Relaxed structures from a DFT study of these cases:
- an O vacancy near the interface of amorphous SiO2 on amorphous InGaZnO4 (model 2)
- an O vacancy with added 2 H near the interface of amorphous SiO2 on amorphous InGaZnO4 (model 2)

They can include metastable forms and reference structures, such as a clean host or a free molecule. Learned potentials proposed many of the starting structures, and made any amorphous part.

A periodic cell (Ga20H2In20O149Si35Zn20, charge +2), relaxed in r2SCAN:
246
Lattice="11 0 0 0 11 0 0 0 26.7144" pbc="T T T"
In 0.026 9.064 0.045
O 7.278 1.973 0.097
O 3.431 9.087 0.156
Zn 9.223 1.369 0.279
In 8.613 6.181 0.446
Zn 10.859 3.747 0.72
O 6.837 7.335 0.797
H 7.37 4.575 1.017
O 9.814 10.658 0.964
O 6.657 9.901 1.116
Ga 2.6 10.571 1.121
Zn 6.134 0.818 1.323
Zn 2.677 7.557 1.251
O 9.701 7.907 1.301
O 4.307 0.238 1.728
Zn 2.42 2.566 1.677
O 4.038 6.256 1.717
H 4.533 3.822 1.776
O 1.415 9.253 1.811
O 9.646 2.623 1.885
O 1.244 4.105 2.118
O 1.711 0.908 2.197
O 9.34 5.48 2.306
In 8.45 9.409 2.276
Zn 10.655 0.794 2.473
O 3.967 3.471 2.484
In 7.923 3.625 2.575
In 5.769 6.845 2.626
Zn 10.748 6.845 2.599
O 1.584 6.959 2.966
O 6.634 1.984 3.11
In 2.9 5.33 3.286
Ga 4.618 10.419 3.387
O 7.537 7.776 3.488
O 8.978 10.963 3.529
O 6.783 5.21 3.675
Ga 1.709 8.726 3.658
O 3.595 8.923 3.681
In 0.005 3.696 3.769
O 6.392 10.314 3.844
Zn 4.914 2.441 4.029
Ga 8.52 6.103 4.005
O 0.193 1.732 4.243
Zn 1.94 0.912 4.349
O 4.48 6.46 4.401
O 3.909 0.775 4.453
Ga 7.396 0.785 4.453
O 9.118 4.177 4.476
O 10.082 6.929 4.557
O 0.952 10.121 4.635
O 1.575 4.697 4.993
Zn 10.105 0.208 5.172
O 4.386 3.868 5.225
Zn 6.921 8.801 5.169
Ga 5.696 5.288 5.353
Ga 3.752 7.861 5.502
O 8.653 1.49 5.643
O 1.84 7.885 5.559
O 5.068 9.127 6.017
Ga 2.735 3.695 6.126
O 6.708 6.85 6.098
O 8.353 9.709 6.132
O 6.176 1.159 6.165
In 0.242 6.454 6.231
O 2.377 1.871 6.266
O 6.917 4.313 6.444
In 4.344 0.176 6.512
In 9.072 3.371 6.489
Ga 1.107 9.576 6.489
O 10.998 0.071 6.935
O 4.061 6.719 7.005
O 9.506 5.405 7.116
Zn 7.938 0.48 7.304
O 2.722 9.985 7.252
Ga 0.908 1.575 7.437
Zn 6.245 2.735 7.397
O 10.969 3.156 7.424
Ga 7.706 5.881 7.353
Zn 5.619 7.838 7.526
O 10.89 8.399 7.459
Ga 9.056 8.923 7.622
O 2.933 4.194 7.857
O 8.104 2.351 8.157
O 1.103 6.123 8.187
Ga 3.024 6.05 8.358
O 8.183 7.491 8.378
O 4.481 0.683 8.584
Zn 0.135 4.514 8.846
O 8.385 10.214 8.812
Zn 3.393 2.577 8.871
O 1.719 1.507 9.08
O 5.441 3.106 9.078
O 7.202 5.309 9.086
O 5.423 8.793 9.1
In 3.553 9.793 9.182
Ga 0.686 7.895 9.258
O 2.596 7.805 9.5
O 4.201 5.827 9.809
Ga 8.73 6.228 9.837
Ga 8.624 2.736 9.879
Ga 5.676 4.709 9.959
O 0.53 9.651 10.037
O 10.01 1.556 10.143
Zn 9.833 10.619 10.082
O 9.494 4.43 10.184
O 10.338 7.131 10.22
In 7.032 8.983 10.363
In 5.254 1.366 10.5
Ga 0.741 2.016 10.532
O 1.04 3.87 10.78
O 3.665 2.68 10.853
O 7.372 2.169 11.14
Ga 3.743 7.125 11.147
O 3.509 10.659 11.075
O 7.896 7.15 11.216
O 6.095 10.658 11.373
O 8.732 9.777 11.558
Ga 2.73 3.968 11.663
O 5.904 4.781 11.783
In 1.582 10.153 11.769
O 5.33 7.907 11.91
Zn 10.548 4.676 11.958
O 0.929 1.144 12.117
O 3.017 5.72 12.238
O 2.719 8.307 12.245
In 9.66 7.981 12.295
In 7.626 0.421 12.521
Zn 6.905 3.411 12.697
O 10.79 6.327 12.827
In 6.704 6.44 12.826
In 4.407 9.688 12.795
Zn 1.495 7.041 13.124
O 0.304 9.097 13.3
O 2.561 3.448 13.422
O 6.176 1.866 13.533
O 8.077 4.752 13.528
O 10.325 3.471 13.617
O 2.441 10.498 13.826
O 9.015 0.774 13.895
In 0.943 2.118 13.928
O 8.174 7.613 13.879
O 5.619 10.507 14.243
In 3.492 5.055 14.286
O 5.291 6.203 14.465
Si 1.131 9.86 14.51
Si 9.155 4.108 14.584
Si 5.616 1.024 14.819
O 2.16 6.49 14.994
O 0.171 0.072 15.052
Si 9.524 0.03 15.206
O 4.152 1.559 15.28
Si 8.164 8.143 15.411
O 8.917 9.558 15.384
O 8.279 3.066 15.469
O 9.827 5.053 15.729
O 4.007 8.2 15.674
O 1.635 2.494 15.765
Si 5.294 7.217 15.772
O 1.425 8.887 15.759
O 6.598 8.128 15.858
Si 2.485 7.708 16.023
O 6.598 1.201 16.115
Si 3.151 2.412 16.202
O 3.856 3.988 16.233
O 8.916 7.293 16.545
O 9.195 0.851 16.552
Si 7.983 1.918 16.565
O 5.085 6.21 17.026
Si 9.379 5.846 17.067
Si 4.627 4.742 17.508
O 2.431 7.292 17.57
O 3.142 1.915 17.727
O 8.175 5.138 17.893
O 5.889 3.889 17.967
O 7.988 2.505 18.08
O 10.575 6.038 18.133
O 0.681 0.815 18.477
Si 7.386 3.915 18.582
O 3.632 4.806 18.756
Si 2.016 1.716 18.862
Si 2.461 7.817 19.096
O 2.766 9.397 19.16
O 9.879 9.702 19.15
O 1.45 3.137 19.372
Si 10.788 0.006 19.572
Si 10.798 6.435 19.686
O 1.056 7.434 19.778
O 2.882 0.932 20.003
O 3.58 7.072 19.986
O 7.359 4.073 20.209
Si 3.739 5.491 20.225
O 9.572 7.299 20.322
O 9.767 0.952 20.447
Si 9.244 8.878 20.431
Si 2.484 10.415 20.396
O 0.047 5.069 20.537
O 0.899 10.462 20.638
Si 1.231 3.975 20.729
O 7.63 9.026 20.69
O 5.178 5.334 20.903
O 2.589 4.786 21.115
Si 6.364 4.414 21.447
O 3.204 9.883 21.719
O 9.82 9.702 21.755
Si 9.401 0.296 21.899
O 0.917 2.876 21.877
O 5.743 3.049 22.045
Si 7.247 9.602 22.175
O 7.825 0.141 22.299
O 5.676 9.616 22.471
O 7.026 5.237 22.7
O 4.404 0.927 22.771
Si 4.273 10.324 22.821
O 10.122 1.216 23.016
Si 0.368 2.235 23.233
Si 5.043 2.29 23.27
O 7.943 8.607 23.266
O 9.44 5.271 23.572
O 3.9 3.224 24.003
Si 7.901 5.309 24.038
O 1.447 1.394 24.118
O 0 3.438 24.23
O 0.973 5.879 24.301
O 3.742 9.896 24.287
O 6.148 1.984 24.432
Si 10.672 4.962 24.57
Si 8.637 8.243 24.655
O 3.235 7.354 24.825
O 7.963 6.689 24.981
O 10.199 8.329 24.951
O 7.433 4.167 25.128
Si 2.089 6.346 25.387
Si 3.928 8.725 25.378
Si 3.621 3.545 25.561
O 5.524 8.534 25.562
Si 1.362 1.375 25.735
Si 6.531 2.915 25.693
O 2.862 4.937 25.822
O 7.982 9.113 25.856
O 10.162 5.037 26.143
O 2.66 2.36 26.277
O 5.088 3.455 26.325
O 1.554 10.864 26.27
O 0.044 2.03 26.408
O 1.342 7.087 26.616
Si 6.646 8.745 26.679

A periodic cell (Ga20H2In20O149Si35Zn20, charge +4), relaxed in r2SCAN:
246
Lattice="11 0 0 0 11 0 0 0 26.7144" pbc="T T T"
Si 6.605 8.818 0
In 10.913 9.38 0.137
Zn 9.138 1.403 0.231
In 8.905 6.62 0.271
O 7.023 7.442 0.823
Zn 10.581 3.955 0.962
H 8.227 3.274 1.147
O 6.712 9.978 1.13
Ga 2.561 10.617 1.108
O 9.711 10.821 1.086
Zn 2.734 7.635 1.242
Zn 6.093 0.869 1.362
O 9.797 8.153 1.458
O 4.118 6.358 1.61
O 4.305 0.059 1.684
Zn 2.404 2.683 1.729
O 8.952 2.929 1.694
O 1.339 9.34 1.835
O 1.087 4.158 2.146
O 9.351 5.6 2.061
O 1.77 0.952 2.212
Zn 10.821 0.558 2.517
In 8.303 9.389 2.461
In 5.859 6.717 2.573
Zn 10.794 6.891 2.628
O 3.733 3.475 2.796
O 1.652 6.982 2.849
O 6.451 1.746 3.213
In 2.984 5.356 3.161
Ga 4.597 10.324 3.384
O 7.529 7.653 3.541
In 7.946 3.164 3.588
O 3.577 8.824 3.636
O 6.892 5.065 3.663
Ga 1.694 8.736 3.671
O 8.913 10.907 3.675
Ga 8.626 6.063 3.837
O 6.361 10.075 3.859
Zn 4.724 2.426 4.031
O 0.107 1.751 4.077
In 0.323 3.76 4.05
Zn 1.951 0.941 4.362
O 4.545 6.359 4.356
O 3.924 0.649 4.508
O 9.402 4.361 4.515
O 10.121 6.991 4.494
Ga 7.266 0.525 4.649
O 0.944 10.179 4.586
O 1.763 4.848 5.082
Zn 10.003 0.445 5.2
O 8.496 1.902 5.228
Zn 6.85 8.66 5.284
Ga 5.754 5.248 5.362
Ga 3.72 7.764 5.449
O 1.808 7.922 5.511
O 4.626 3.709 5.568
O 4.972 9.044 6.047
O 2.277 1.989 6.133
Ga 2.856 3.772 6.208
In 0.213 6.543 6.25
O 6.616 6.82 6.16
O 8.174 9.825 6.213
O 6.244 0.982 6.266
O 7.089 4.304 6.376
In 4.337 0.066 6.545
Ga 1.037 9.659 6.451
In 9.101 3.426 6.621
O 10.927 0.195 6.853
O 3.975 6.63 6.951
O 9.533 5.479 7.117
Zn 6.193 2.8 7.283
O 2.607 10.079 7.287
Ga 0.932 1.623 7.43
O 10.995 3.209 7.426
Ga 7.74 5.935 7.352
O 10.837 8.485 7.413
Zn 7.657 0.399 7.598
Zn 5.47 7.749 7.607
Ga 9.006 8.976 7.648
O 2.83 4.203 7.965
O 8.086 2.278 8.128
O 1.069 6.183 8.184
Ga 2.98 6.085 8.396
O 8.164 7.515 8.367
O 4.494 0.671 8.573
Zn 3.417 2.582 8.904
Zn 0.229 4.53 8.906
O 8.347 10.176 8.925
O 5.436 3.124 8.996
O 7.234 5.28 9.043
O 1.74 1.509 9.056
O 5.393 8.828 9.096
In 3.502 9.812 9.21
Ga 0.67 7.927 9.261
O 2.58 7.819 9.469
O 4.276 5.905 9.757
Ga 8.745 6.201 9.836
Ga 8.625 2.7 9.876
Ga 5.691 4.704 9.927
O 0.519 9.671 10.037
O 10.024 1.531 10.09
O 9.507 4.395 10.162
O 10.322 7.148 10.195
Zn 9.798 10.601 10.208
In 6.977 8.917 10.434
In 5.285 1.361 10.501
Ga 0.746 1.987 10.522
O 1.061 3.845 10.76
O 3.73 2.701 10.853
O 7.358 2.124 11.107
O 3.495 10.681 11.086
Ga 3.801 7.108 11.166
O 7.902 7.099 11.216
O 6.074 10.637 11.374
O 8.698 9.73 11.626
Ga 2.74 3.941 11.675
O 5.931 4.764 11.741
In 1.581 10.137 11.783
O 5.379 7.909 11.919
Zn 10.544 4.627 11.967
O 0.931 1.131 12.109
O 3.064 5.694 12.217
O 2.754 8.292 12.216
In 9.664 7.944 12.318
In 7.555 0.345 12.615
Zn 6.921 3.384 12.662
O 10.828 6.299 12.772
In 6.733 6.391 12.844
In 4.402 9.689 12.813
Zn 1.522 7.021 13.104
O 0.337 9.058 13.297
O 2.558 3.43 13.423
O 6.165 1.883 13.538
O 8.105 4.709 13.485
O 10.343 3.436 13.603
O 2.461 10.471 13.824
O 9.025 0.768 13.882
In 0.954 2.089 13.942
O 8.205 7.553 13.893
O 5.689 10.52 14.206
In 3.509 5.027 14.294
O 5.312 6.171 14.457
Si 1.149 9.833 14.515
Si 9.17 4.079 14.565
Si 5.631 1.03 14.83
O 0.184 0.053 15.028
O 2.179 6.479 14.957
Si 9.535 0.015 15.192
O 4.156 1.518 15.291
O 8.925 9.542 15.344
Si 8.194 8.117 15.416
O 8.302 3.047 15.462
O 4.033 8.181 15.638
O 9.836 5.055 15.678
O 1.655 2.464 15.775
Si 5.317 7.193 15.763
O 1.447 8.869 15.764
O 6.626 8.098 15.853
Si 2.512 7.686 15.998
O 6.617 1.196 16.117
Si 3.17 2.393 16.213
O 3.879 3.968 16.225
O 9.214 0.828 16.544
Si 8.009 1.903 16.564
O 8.969 7.295 16.555
Si 9.416 5.827 17.037
O 5.092 6.194 17.017
Si 4.646 4.724 17.505
O 2.468 7.239 17.534
O 3.187 1.935 17.748
O 8.205 5.129 17.861
O 5.916 3.881 17.957
O 8.02 2.496 18.074
O 10.638 5.962 18.083
O 0.747 0.799 18.441
Si 7.418 3.912 18.558
O 3.654 4.78 18.759
Si 2.07 1.692 18.879
Si 2.485 7.789 19.05
O 2.784 9.371 19.094
O 9.94 9.67 19.05
O 1.486 3.079 19.453
Si 10.835 10.975 19.503
Si 10.84 6.393 19.627
O 1.078 7.413 19.731
O 2.936 0.881 20.003
O 3.594 7.064 19.968
O 7.397 4.083 20.188
Si 3.764 5.488 20.216
O 9.594 7.251 20.222
Si 9.283 8.829 20.303
Si 2.512 10.363 20.35
O 9.787 0.915 20.361
O 0.084 5.06 20.529
O 7.663 8.954 20.552
O 0.927 10.432 20.596
Si 1.263 3.975 20.764
O 5.214 5.373 20.888
O 2.629 4.783 21.137
Si 6.358 4.383 21.39
O 9.83 9.653 21.643
O 3.229 9.778 21.662
Si 9.388 0.237 21.786
O 5.658 3.012 21.877
O 0.89 2.957 21.978
Si 7.289 9.5 22.039
O 7.808 0.056 22.18
O 5.731 9.387 22.4
O 4.614 0.757 22.611
O 6.99 5.096 22.733
Si 4.363 10.181 22.705
O 10.091 1.127 22.942
Si 5.115 2.167 23.114
O 8.069 8.533 23.13
Si 0.215 2.249 23.233
O 9.382 5.495 23.638
O 3.89 2.907 23.93
Si 7.83 5.316 24.063
O 1.275 1.535 24.24
O 6.315 2.012 24.214
O 10.587 3.389 24.199
O 1.019 5.688 24.178
O 3.841 9.851 24.209
Si 10.611 4.952 24.516
Si 8.454 8.222 24.625
O 3.193 7.334 24.684
O 7.722 6.723 24.965
Si 2.236 6.139 25.143
O 7.489 4.17 25.212
O 9.929 8.102 25.341
Si 3.821 8.706 25.319
Si 3.674 3.35 25.458
Si 6.568 2.844 25.561
O 3.079 4.834 25.555
O 7.723 9.261 25.632
Si 1.205 1.536 25.846
O 5.306 8.45 25.876
O 10.29 5.192 26.136
O 5.119 3.273 26.208
O 2.6 2.384 26.321
O 1.337 10.996 26.349
O 1.49 6.718 26.528
O 10.936 2.223 26.596
O 7.247 1.893 26.701
H 0.7 6.163 26.69
O 3.002 9.085 26.657

A periodic cell (Ga20H2In20O149Si35Zn20, charge +4), relaxed in r2SCAN:
246
Lattice="11 0 0 0 11 0 0 0 26.7144" pbc="T T T"
In 10.962 9.305 0.073
O 7.354 2.103 0.155
In 8.771 6.442 0.248
Zn 9.262 1.496 0.256
Zn 10.698 3.902 0.799
O 6.898 7.375 0.784
O 9.758 10.768 0.968
O 6.629 9.985 1.085
Ga 2.563 10.631 1.078
Zn 2.666 7.654 1.197
Zn 6.09 0.925 1.371
O 9.762 7.981 1.352
O 4.269 0.206 1.701
O 4.033 6.433 1.661
O 1.434 9.235 1.739
Zn 2.441 2.604 1.768
O 9.318 5.179 1.767
O 9.648 2.53 1.965
O 1.139 4.142 2.149
O 1.645 0.922 2.187
In 8.423 9.574 2.198
Zn 10.599 0.833 2.573
Zn 10.524 6.606 2.631
In 5.836 6.699 2.587
O 3.795 3.537 2.667
In 8.002 3.543 2.681
O 1.424 6.911 2.904
O 6.56 1.993 3.141
In 2.869 5.338 3.111
O 6.978 5.177 3.447
O 7.48 8.052 3.394
Ga 4.561 10.439 3.384
O 8.902 0.008 3.574
Ga 1.645 8.649 3.611
H 8.273 7.544 3.652
O 3.531 8.939 3.721
In 0.08 3.605 3.862
O 6.293 10.321 3.94
Zn 4.753 2.565 3.996
Zn 1.896 0.818 4.294
O 4.455 6.415 4.342
O 0.18 1.656 4.378
O 9.825 6.73 4.44
O 3.832 0.783 4.45
Ga 7.272 0.812 4.524
O 9.121 3.947 4.518
O 0.851 10.024 4.575
Ga 8.322 5.666 4.845
O 1.431 4.731 5.126
Zn 9.963 0.075 5.255
Zn 6.887 8.83 5.288
Ga 3.765 7.865 5.414
O 4.296 3.816 5.47
O 1.869 7.814 5.54
O 8.575 1.427 5.735
Ga 5.322 5.379 5.689
O 6.916 6.697 5.673
In 0.194 6.434 6.122
O 5.031 9.059 6.15
O 6.119 1.102 6.207
Ga 2.602 3.689 6.203
O 8.368 9.64 6.258
O 2.386 1.855 6.382
Ga 1.051 9.532 6.427
In 4.233 0.237 6.508
O 6.726 4.374 6.512
In 9.077 3.25 6.622
O 9.2 5.444 6.731
O 4.241 6.555 6.946
O 10.956 0.019 6.953
O 2.635 10.035 7.215
O 10.809 8.356 7.254
Zn 7.905 0.351 7.381
Zn 6.2 2.689 7.359
Ga 7.488 5.916 7.423
Ga 0.89 1.474 7.459
O 10.971 3.098 7.469
Zn 5.455 8.027 7.777
Ga 8.905 8.673 7.804
O 2.726 4.211 7.987
O 0.998 6.083 8.092
O 7.338 7.651 8.125
O 8.05 2.286 8.223
Ga 2.977 6.156 8.33
O 4.465 0.613 8.601
Zn 0.729 4.293 8.796
Zn 3.377 2.531 8.889
O 8.258 10.063 8.943
O 5.372 3.099 9.017
O 1.691 1.453 9.124
O 7.234 5.226 9.143
Ga 0.502 7.826 9.076
O 9.704 7.308 9.231
O 2.399 7.84 9.178
In 3.344 9.847 9.206
O 5.027 8.565 9.559
O 4.209 5.871 9.751
Ga 8.591 2.655 9.953
Ga 5.626 4.658 9.955
Ga 8.697 5.985 10.034
O 9.983 1.467 10.156
O 0.321 9.417 10.197
Zn 9.709 10.543 10.18
O 9.404 4.309 10.422
In 5.227 1.334 10.497
In 6.936 8.9 10.484
Ga 0.7 1.956 10.579
O 1.07 3.825 10.75
O 3.714 2.736 10.859
Ga 4.031 7.19 11.102
O 3.413 10.774 11.076
O 7.291 2.087 11.153
O 7.995 7.102 11.31
O 6.014 10.63 11.416
Ga 2.764 4.013 11.658
O 8.623 9.76 11.703
O 5.934 4.806 11.755
In 1.543 10.113 11.771
Zn 10.572 4.628 12.011
O 2.845 8.338 12.022
O 10.941 6.506 12.101
O 5.496 7.913 12.108
O 0.888 1.104 12.166
O 3.143 5.762 12.204
In 9.633 8.079 12.46
Zn 6.908 3.401 12.649
In 7.499 0.377 12.665
In 4.407 9.75 12.792
In 6.781 6.379 12.931
Zn 1.602 7.052 12.908
O 2.506 3.517 13.404
O 0.398 8.996 13.354
O 8.1 4.7 13.521
O 6.176 1.944 13.599
O 10.392 3.545 13.656
O 2.488 10.431 13.812
O 9.024 0.809 13.891
In 0.965 2.126 13.95
O 8.316 7.465 14.009
O 5.699 10.572 14.221
In 3.501 5.086 14.286
O 5.341 6.147 14.517
Si 1.183 9.842 14.549
Si 9.173 4.119 14.613
Si 5.636 1.075 14.868
O 2.14 6.569 14.861
O 0.197 0.068 15.006
Si 9.546 0.044 15.188
O 4.148 1.556 15.285
O 8.944 9.559 15.3
O 8.375 3.06 15.523
Si 8.222 8.138 15.489
O 4.041 8.169 15.644
O 9.804 5.175 15.674
O 1.659 2.523 15.773
Si 5.335 7.2 15.795
O 6.638 8.123 15.847
O 1.477 8.928 15.83
Si 2.507 7.7 15.987
O 6.621 1.24 16.156
Si 3.175 2.444 16.211
O 3.887 4.015 16.22
O 9.217 0.813 16.562
Si 8.031 1.912 16.608
O 8.974 7.38 16.683
Si 9.418 5.881 17.084
O 5.133 6.223 17.068
Si 4.681 4.738 17.51
O 2.469 7.209 17.512
O 3.195 1.947 17.726
O 5.951 3.874 17.927
O 8.21 5.147 17.864
O 8.056 2.508 18.114
O 10.652 5.97 18.112
O 0.741 0.811 18.419
Si 7.436 3.927 18.574
Si 2.061 1.715 18.846
O 3.699 4.762 18.767
Si 2.515 7.78 19.032
O 2.821 9.362 19.066
O 9.929 9.685 19.065
O 1.489 3.127 19.368
Si 10.848 10.981 19.499
Si 10.863 6.406 19.659
O 1.116 7.409 19.733
O 3.635 7.055 19.936
O 2.93 0.906 19.962
O 7.415 4.13 20.192
Si 3.788 5.482 20.22
O 9.627 7.275 20.254
Si 9.3 8.852 20.341
Si 2.541 10.378 20.308
O 9.833 0.937 20.372
O 0.094 5.061 20.543
O 7.684 8.972 20.608
O 0.956 10.41 20.554
Si 1.281 3.969 20.721
O 5.215 5.348 20.929
O 2.634 4.785 21.112
Si 6.414 4.427 21.43
O 3.286 9.856 21.623
O 9.862 9.682 21.666
Si 9.434 0.272 21.805
O 0.96 2.875 21.87
O 5.835 3.034 21.99
Si 7.305 9.57 22.077
O 7.847 0.122 22.177
O 5.744 9.473 22.407
O 4.657 0.84 22.676
O 7.052 5.221 22.721
Si 4.375 10.264 22.71
O 10.155 1.151 22.954
Si 0.333 2.236 23.187
Si 5.219 2.216 23.214
O 8.053 8.656 23.217
O 9.485 5.469 23.517
O 4.006 3.023 23.973
Si 7.956 5.368 24.019
O 1.422 1.507 24.149
O 10.79 3.442 24.108
O 1.138 5.772 24.066
O 3.787 9.905 24.176
O 6.376 2.025 24.366
Si 10.745 5.004 24.408
Si 8.649 8.313 24.637
O 3.313 7.359 24.692
O 7.95 6.768 24.949
Si 2.296 6.203 25.111
O 10.195 8.304 25.084
O 7.567 4.259 25.197
Si 3.924 8.76 25.283
Si 3.738 3.422 25.508
O 3.058 4.872 25.614
O 5.491 8.563 25.605
Si 6.649 2.955 25.654
Si 1.328 1.502 25.758
O 7.961 9.173 25.831
O 10.417 5.261 26.009
O 2.7 2.364 26.294
O 5.191 3.411 26.263
O 1.433 10.967 26.284
O 0.034 2.215 26.413
O 1.48 6.832 26.438
H 0.649 6.3 26.531
Si 6.634 8.793 26.684
O 3.253 9.127 26.695

A periodic cell (Ga20H2In20O149Si35Zn20, charge +4), relaxed in r2SCAN:
246
Lattice="11 0 0 0 11 0 0 0 26.7144" pbc="T T T"
O 7.256 2.132 0.086
O 7.716 7.498 0.399
Zn 9.182 1.929 0.451
Zn 10.65 4.341 0.939
Ga 2.86 10.626 0.929
O 6.806 9.898 1.006
Zn 2.446 7.66 1.073
Zn 6.22 0.864 1.232
H 7.744 7.288 1.365
In 0.192 10.525 1.496
O 9.331 0.384 1.621
O 9.808 5.99 1.579
O 4.471 0.087 1.689
O 3.893 6.504 1.663
O 10.061 8.741 1.66
Zn 2.287 2.656 1.77
O 1.895 9.347 1.977
O 9.427 3.091 2.098
O 1.163 4.246 2.142
O 1.77 0.884 2.229
In 8.257 9.576 2.51
O 3.66 3.513 2.756
In 5.52 6.869 2.761
Zn 10.642 7.156 2.821
O 7.488 7.576 2.994
O 6.43 1.778 3.081
In 2.797 5.362 3.123
O 1.527 7.049 3.079
In 7.746 3.527 3.196
Zn 9.784 1.388 3.338
Ga 4.656 10.341 3.392
O 6.421 5.035 3.495
In 0.014 3.991 3.849
Ga 1.955 8.703 3.805
Zn 4.645 2.407 3.891
O 3.857 8.753 3.862
O 6.414 10.097 3.953
O 8.843 10.803 4.122
Zn 1.82 0.934 4.297
Ga 8.382 6.482 4.318
O 0.205 2.039 4.415
O 9.137 4.764 4.359
O 3.882 0.635 4.468
O 4.352 6.292 4.515
Ga 7.183 0.783 4.584
O 9.986 7.361 4.671
O 1.065 10.095 4.673
O 8.38 2.253 4.854
O 1.522 4.865 5.137
Ga 5.609 5.082 5.226
O 4.494 3.594 5.528
O 7.029 6.817 5.567
Zn 6.819 8.851 5.573
Ga 3.851 7.734 5.68
O 1.968 7.912 5.753
Zn 9.741 10.629 5.756
Ga 2.713 3.748 6.125
O 6.237 1.029 6.199
O 2.4 1.908 6.276
In 0.187 6.543 6.258
O 6.903 4.368 6.391
O 5.035 9.059 6.388
In 4.282 0.212 6.534
In 9.035 3.381 6.496
Ga 1.179 9.603 6.535
O 8.211 9.758 6.611
O 0.032 0.101 6.997
O 9.407 5.441 7.074
Zn 6.16 2.768 7.223
O 4.227 6.607 7.155
Ga 7.602 5.913 7.258
Ga 0.937 1.616 7.413
O 10.831 8.495 7.383
O 2.667 10.243 7.41
O 10.863 3.114 7.481
Zn 7.227 0.182 7.89
O 2.721 4.314 7.863
Zn 5.496 7.826 7.976
O 8.024 2.185 8.065
O 7.394 7.569 8.085
Ga 8.909 8.673 8.053
O 0.945 6.129 8.26
Ga 2.913 6.15 8.412
O 5.178 0.163 8.557
O 5.288 3.025 8.887
Zn 0.162 4.462 8.853
Zn 3.257 2.896 9.01
O 7.164 5.179 9.034
O 1.775 1.603 9.078
Ga 0.515 7.883 9.175
O 2.404 7.902 9.207
In 3.566 9.714 9.223
O 8.162 9.984 9.223
O 9.69 7.379 9.336
Ga 8.586 2.61 9.798
O 5.098 8.338 9.78
Ga 5.585 4.583 9.912
O 4.103 5.752 9.856
Ga 8.595 5.984 9.929
O 10.003 1.473 10.136
O 9.49 4.323 10.194
In 5.19 1.281 10.429
O 0.256 9.395 10.357
Zn 9.68 10.572 10.362
Ga 0.728 1.986 10.542
In 6.952 8.857 10.722
O 1.09 3.842 10.779
O 3.864 2.89 10.889
O 3.463 10.851 10.945
O 7.291 2.068 11.039
Ga 4.147 7.136 11.191
O 8.034 7.024 11.338
O 5.995 10.625 11.506
Ga 2.768 4.072 11.693
O 6.014 4.81 11.687
In 1.639 10.137 11.738
O 8.639 9.715 11.872
Zn 10.602 4.625 11.983
O 2.957 8.38 12.014
O 0.942 1.108 12.119
O 0.042 6.481 12.088
O 3.192 5.792 12.308
O 5.576 7.871 12.286
In 9.727 8.026 12.46
Zn 6.898 3.354 12.562
In 7.498 0.368 12.725
In 4.465 9.721 12.874
In 6.869 6.293 12.989
Zn 1.674 7.091 12.951
O 2.539 3.508 13.419
O 0.527 8.936 13.368
O 8.143 4.596 13.481
O 6.223 1.936 13.616
O 10.44 3.506 13.617
O 2.563 10.468 13.771
O 9.078 0.743 13.894
In 1.021 2.103 13.938
O 8.455 7.342 14.029
In 3.523 5.065 14.349
O 5.77 10.554 14.261
Si 1.284 9.833 14.536
Si 9.212 4.034 14.59
O 5.415 6.052 14.551
Si 5.681 1.059 14.888
O 2.191 6.578 14.914
O 0.268 0.041 14.962
Si 9.621 10.958 15.17
O 4.188 1.517 15.287
O 9.081 9.448 15.288
O 8.441 2.95 15.485
Si 8.333 8.037 15.497
O 4.147 8.13 15.633
O 9.804 5.081 15.677
O 1.712 2.462 15.78
Si 5.425 7.138 15.8
O 6.736 8.052 15.809
O 1.63 8.978 15.841
Si 2.608 7.711 16.021
O 6.667 1.187 16.166
Si 3.224 2.4 16.228
O 3.939 3.969 16.206
O 9.273 0.705 16.549
Si 8.101 1.816 16.584
O 9.017 7.271 16.727
Si 9.464 5.764 17.114
O 5.199 6.18 17.083
Si 4.729 4.691 17.503
O 2.568 7.247 17.548
O 3.3 1.922 17.749
O 5.99 3.808 17.903
O 8.29 5.028 17.956
O 8.114 2.399 18.078
O 10.753 5.845 18.075
O 0.909 0.716 18.32
Si 7.468 3.783 18.576
O 3.674 4.718 18.697
Si 2.17 1.634 18.862
O 10.101 9.597 18.861
Si 2.588 7.732 19.098
O 2.922 9.3 19.217
O 1.521 3.014 19.388
Si 10.946 10.915 19.356
Si 10.915 6.317 19.622
O 1.174 7.311 19.74
O 3.011 0.836 20.011
O 3.7 6.966 19.974
O 9.646 7.213 20.094
Si 9.345 8.803 20.097
O 9.898 0.88 20.166
O 7.37 3.772 20.195
Si 3.799 5.379 20.178
O 7.728 9.046 20.166
Si 2.558 10.333 20.42
O 0.113 4.978 20.535
O 0.967 10.397 20.515
Si 1.302 3.881 20.724
O 5.25 5.135 20.78
O 2.651 4.709 21.088
Si 6.262 4.038 21.341
O 9.841 9.604 21.454
Si 9.47 0.204 21.591
Si 7.25 9.638 21.615
O 5.659 9.728 21.734
O 7.865 0.146 21.85
O 5.46 2.714 21.825
O 3.098 9.841 21.85
O 1.022 2.816 21.909
O 6.858 4.673 22.691
O 7.824 8.62 22.738
Si 4.433 10.115 22.693
O 10.212 0.995 22.784
O 4.45 0.663 23.126
Si 0.259 2.155 23.146
Si 5.005 2.142 23.259
O 9.205 5.478 23.411
O 10.492 3.358 23.902
Si 7.655 5.321 23.884
O 3.846 3.06 23.99
O 4.463 9.275 24.066
Si 10.474 4.918 24.203
O 0.873 5.709 24.158
Si 8.116 8.163 24.229
O 1.262 1.567 24.282
O 6.262 2.147 24.31
O 7.221 6.775 24.39
O 3.167 7.151 24.821
O 9.608 7.941 24.797
O 7.507 4.294 25.213
O 7.423 9.283 25.215
Si 1.985 6.154 25.282
Si 4.011 8.442 25.348
Si 3.61 3.458 25.535
Si 6.536 3.024 25.628
O 2.737 4.785 25.739
O 9.959 5.021 25.823
Si 1.223 1.613 25.885
H 9.013 4.72 25.852
O 5.086 3.508 26.234
O 5.332 8.07 26.246
O 2.682 2.328 26.365
O 3.112 9.196 26.448
O 1.333 0.107 26.496
O 1.168 6.815 26.532
O 10.992 2.41 26.578
Si 6.753 8.747 26.56
In 9.994 7.286 26.672
